Relaxed structures: P-4m2 CdZnTe2(100) [zincblende (110)] on Fddd BaAu2P4(001)

2 cells of CdZnTe2(100) on 2 of BaAu2P4(001), with [001] along [100]; the film is strained by +2.1% and +0.4% in the plane and −1.1% along its normal. The learned potential PET-MAD placed the film on the substrate, for up to three pairs of terminations. DFT then relaxed up to 6 Å on each side of the interface, with the rest of the substrate held and the rest of the film rigid, and the same atoms of each slab alone.

The interface (20 Au, 10 Ba, 10 Cd, 40 P, 20 Te and 10 Zn atoms), relaxed in r2SCAN+rVV10:
110
Lattice="-3.8524 5.2573 0 -7.1747 -5.2573 0 0 0 60.48" pbc="T T F"
Au -11.014 -0.011 6.608
Au -5.5 -0.011 6.608
P -7.302 -2.954 6.813
P -5.344 -2.332 6.791
P -5.641 2.303 6.813
P -3.683 2.925 6.791
Ba -8.258 -0.003 8.402
Ba -2.744 -0.003 8.402
P -6.936 -3.549 10.156
P -5.746 -1.706 10.156
P -5.275 1.708 10.156
P -4.085 3.551 10.156
Au -9.098 -2.628 10.306
Au -7.436 2.629 10.306
Au -8.27 0 12.012
Au -2.757 0 12.012
P -6.584 -4.333 12.193
P -6.104 -0.924 12.193
P -4.923 0.924 12.193
P -4.443 4.333 12.193
Ba -3.587 -2.629 13.904
Ba -1.926 2.629 13.904
P -6.573 -0.285 15.615
P -1.059 -0.285 15.615
P -9.968 0.285 15.615
P -4.454 0.285 15.615
Au -6.344 -2.629 15.796
Au -4.683 2.629 15.796
Au -3.587 -2.629 17.478
Au -1.926 2.629 17.478
P -9.329 -0.285 17.658
P -3.816 -0.285 17.658
P -7.211 0.285 17.658
P -1.698 0.285 17.658
Ba -6.344 -2.629 19.369
Ba -4.683 2.629 19.369
P -8.861 -0.924 21.081
P -3.348 -0.924 21.081
P -7.679 0.924 21.081
P -2.166 0.924 21.081
Au -5.514 0 21.262
Au 0 0 21.262
Au -6.344 -2.629 22.943
Au -4.683 2.629 22.943
P -8.51 -1.705 23.124
P -2.996 -1.705 23.124
P -8.031 1.704 23.124
P -2.517 1.704 23.124
Ba -5.514 0 24.835
Ba 0 0 24.835
P -4.647 -2.914 26.546
P -8.042 -2.344 26.546
P -2.985 2.344 26.546
P -6.381 2.914 26.546
Au -8.27 0 26.727
Au -2.757 0 26.727
Au -5.601 0.034 28.414
Au -3.814 5.146 28.379
P -7.235 -3.048 28.547
P -5.208 -2.268 28.566
P -5.796 2.363 28.608
P -3.643 2.83 28.615
Ba -8.323 0.436 30.409
Ba -2.901 -0.178 30.474
P -7.665 -3.108 30.765
Au -2.686 2.979 31.294
P -6.394 -1.622 31.814
P -5.943 1.986 32.122
Au -4.246 -2.352 32.305
P -4.627 3.746 32.377
Te -7.46 -1.565 34.086
Te -3.379 0.355 34.071
Zn -3.185 2.99 34.089
Zn -5.959 0.873 34.201
Cd -6.096 -3.289 36.029
Te -7.122 1.859 36.345
Te -3.445 4.462 36.301
Cd -2.388 -0.732 36.417
Te -7.077 -1.957 38.376
Zn -6.225 0.566 38.473
Te -3.55 0.764 38.479
Zn -2.562 3.246 38.482
Cd -6.063 -3.332 40.643
Cd -2.476 -0.704 40.643
Te -7.09 1.829 40.643
Te -3.502 4.458 40.643
Te -7.116 -1.895 42.833
Zn -6.195 0.615 42.834
Te -3.529 0.734 42.833
Zn -2.608 3.243 42.834
Cd -6.063 -3.332 45.024
Cd -2.476 -0.704 45.024
Te -7.09 1.829 45.024
Te -3.502 4.458 45.024
Te -7.116 -1.895 47.214
Zn -6.195 0.615 47.215
Te -3.529 0.734 47.214
Zn -2.608 3.243 47.215
Cd -6.063 -3.332 49.405
Cd -2.476 -0.704 49.405
Te -7.09 1.829 49.405
Te -3.502 4.458 49.405
Te -7.125 -1.884 51.592
Zn -6.212 0.637 51.638
Te -3.537 0.745 51.592
Zn -2.625 3.266 51.638
Cd -5.785 -3.706 53.184
Cd -2.198 -1.077 53.184
Te -6.987 1.693 53.904
Te -3.4 4.322 53.904

The strained slab of P-4m2 CdZnTe2(100) [zincblende (110)] alone (10 Cd, 20 Te and 10 Zn atoms), relaxed in r2SCAN+rVV10:
40
Lattice="-3.8524 5.2573 0 -7.1747 -5.2573 0 0 0 33.6" pbc="T T F"
Te -7.065 -1.995 6.781
Te -3.479 0.634 6.783
Zn -5.935 0.224 7.575
Zn -2.347 2.852 7.575
Cd -6.089 -3.332 9.061
Cd -2.502 -0.703 9.061
Te -7.117 1.829 9.251
Te -3.531 4.457 9.252
Te -7.118 -1.937 11.339
Te -3.53 0.693 11.338
Zn -6.198 0.574 11.411
Zn -2.61 3.203 11.411
Cd -6.085 -3.347 13.557
Cd -2.498 -0.719 13.557
Te -7.112 1.814 13.557
Te -3.525 4.443 13.557
Te -7.138 -1.91 15.748
Zn -6.217 0.6 15.749
Te -3.551 0.719 15.748
Zn -2.63 3.228 15.749
Cd -6.085 -3.347 17.938
Cd -2.498 -0.719 17.938
Te -7.112 1.814 17.938
Te -3.525 4.443 17.938
Te -7.138 -1.91 20.129
Zn -6.217 0.6 20.13
Te -3.551 0.719 20.129
Zn -2.63 3.228 20.13
Cd -6.085 -3.347 22.32
Cd -2.498 -0.719 22.32
Te -7.112 1.814 22.32
Te -3.525 4.443 22.32
Te -7.147 -1.899 24.506
Te -3.559 0.73 24.506
Zn -6.234 0.622 24.553
Zn -2.647 3.251 24.553
Cd -5.808 -3.721 26.099
Cd -2.22 -1.092 26.099
Te -7.009 1.678 26.819
Te -3.422 4.307 26.819

The interface (20 Au, 10 Ba, 10 Cd, 40 P, 20 Te and 10 Zn atoms), relaxed in r2SCAN+rVV10:
110
Lattice="-3.8524 5.2573 0 -7.1747 -5.2573 0 0 0 60.48" pbc="T T F"
Au -11.014 -0.011 6.535
Au -5.5 -0.011 6.535
P -7.302 -2.954 6.739
P -5.344 -2.332 6.717
P -5.641 2.303 6.739
P -3.683 2.925 6.717
Ba -8.258 -0.003 8.329
Ba -2.744 -0.003 8.329
P -6.936 -3.549 10.082
P -5.746 -1.706 10.083
P -5.275 1.708 10.082
P -4.085 3.551 10.083
Au -9.098 -2.628 10.232
Au -7.436 2.629 10.232
Au -8.27 0 11.938
Au -2.757 0 11.938
P -6.584 -4.333 12.119
P -6.104 -0.924 12.119
P -4.923 0.924 12.119
P -4.443 4.333 12.119
Ba -3.587 -2.629 13.83
Ba -1.926 2.629 13.83
P -6.573 -0.285 15.542
P -1.059 -0.285 15.542
P -9.968 0.285 15.542
P -4.454 0.285 15.542
Au -6.344 -2.629 15.722
Au -4.683 2.629 15.722
Au -3.587 -2.629 17.404
Au -1.926 2.629 17.404
P -9.329 -0.285 17.585
P -3.816 -0.285 17.585
P -7.211 0.285 17.585
P -1.698 0.285 17.585
Ba -6.344 -2.629 19.296
Ba -4.683 2.629 19.296
P -8.861 -0.924 21.007
P -3.348 -0.924 21.007
P -7.679 0.924 21.007
P -2.166 0.924 21.007
Au -5.514 0 21.188
Au 0 0 21.188
Au -6.344 -2.629 22.869
Au -4.683 2.629 22.869
P -8.51 -1.705 23.05
P -2.996 -1.705 23.05
P -8.031 1.704 23.05
P -2.517 1.704 23.05
Ba -5.514 0 24.761
Ba 0 0 24.761
P -4.647 -2.914 26.473
P -8.042 -2.344 26.473
P -2.985 2.344 26.473
P -6.381 2.914 26.473
Au -8.27 0 26.653
Au -2.757 0 26.653
Au -5.589 0.024 28.309
Au -3.844 5.156 28.328
P -7.248 -3.038 28.507
P -5.208 -2.291 28.509
P -5.792 2.359 28.528
P -3.639 2.841 28.531
Ba -8.249 0.315 30.269
Ba -3.038 -0.175 30.424
P -7.6 -3.224 30.777
Au -2.593 2.918 31.263
P -5.837 1.964 31.797
P -6.364 -1.794 31.958
P -4.612 3.76 32.114
Au -4.178 -2.529 32.243
Te -3.408 0.212 34.106
Cd -6.145 0.889 34.133
Cd -3.142 3.019 34.12
Te -7.395 -1.795 34.285
Zn -6.196 -3.328 36.209
Te -7.404 2.08 36.326
Te -3.79 4.69 36.297
Zn -2.597 -0.683 36.391
Te -7.1 -2.129 38.437
Cd -6.368 0.587 38.478
Te -3.543 0.563 38.515
Cd -2.736 3.267 38.48
Zn -6.215 -3.32 40.663
Zn -2.627 -0.691 40.663
Te -7.401 2.056 40.662
Te -3.813 4.685 40.662
Te -7.109 -2.105 42.853
Te -3.522 0.524 42.853
Cd -6.348 0.619 42.853
Cd -2.76 3.248 42.853
Zn -6.215 -3.32 45.044
Zn -2.627 -0.691 45.044
Te -7.401 2.056 45.043
Te -3.813 4.685 45.043
Te -7.109 -2.105 47.234
Te -3.522 0.524 47.234
Cd -6.348 0.619 47.234
Cd -2.76 3.248 47.234
Zn -6.215 -3.32 49.426
Zn -2.627 -0.691 49.426
Te -7.401 2.056 49.425
Te -3.813 4.685 49.425
Te -7.142 -2.055 51.562
Te -3.555 0.574 51.562
Cd -6.386 0.68 51.711
Cd -2.799 3.309 51.711
Zn -5.958 -3.665 53.229
Zn -2.371 -1.036 53.229
Te -7.353 2 54.011
Te -3.765 4.629 54.011

The strained slab of P-4m2 CdZnTe2(100) [zincblende (110)] alone (10 Cd, 20 Te and 10 Zn atoms), relaxed in r2SCAN+rVV10:
40
Lattice="-3.8524 5.2573 0 -7.1747 -5.2573 0 0 0 33.6" pbc="T T F"
Te -7.001 -2.25 6.783
Te -3.413 0.379 6.784
Cd -6.063 0.236 7.514
Cd -2.475 2.865 7.514
Zn -6.22 -3.311 9.041
Zn -2.633 -0.684 9.042
Te -7.4 2.057 9.109
Te -3.814 4.687 9.108
Te -7.107 -2.106 11.27
Te -3.519 0.523 11.27
Cd -6.344 0.621 11.316
Cd -2.757 3.249 11.316
Zn -6.228 -3.305 13.469
Zn -2.64 -0.677 13.469
Te -7.414 2.071 13.468
Te -3.827 4.699 13.468
Te -7.123 -2.091 15.659
Te -3.535 0.538 15.659
Cd -6.361 0.634 15.659
Cd -2.773 3.262 15.659
Te -7.414 2.071 17.849
Te -3.827 4.699 17.849
Zn -6.228 -3.305 17.85
Zn -2.64 -0.677 17.85
Te -7.123 -2.091 20.04
Te -3.535 0.538 20.04
Cd -6.361 0.634 20.04
Cd -2.773 3.262 20.04
Zn -6.228 -3.305 22.232
Zn -2.64 -0.677 22.232
Te -7.414 2.071 22.23
Te -3.827 4.699 22.23
Te -7.155 -2.04 24.368
Te -3.568 0.588 24.368
Cd -6.399 0.694 24.517
Cd -2.812 3.323 24.517
Zn -5.971 -3.65 26.035
Zn -2.384 -1.022 26.035
Te -7.366 2.014 26.817
Te -3.779 4.643 26.817
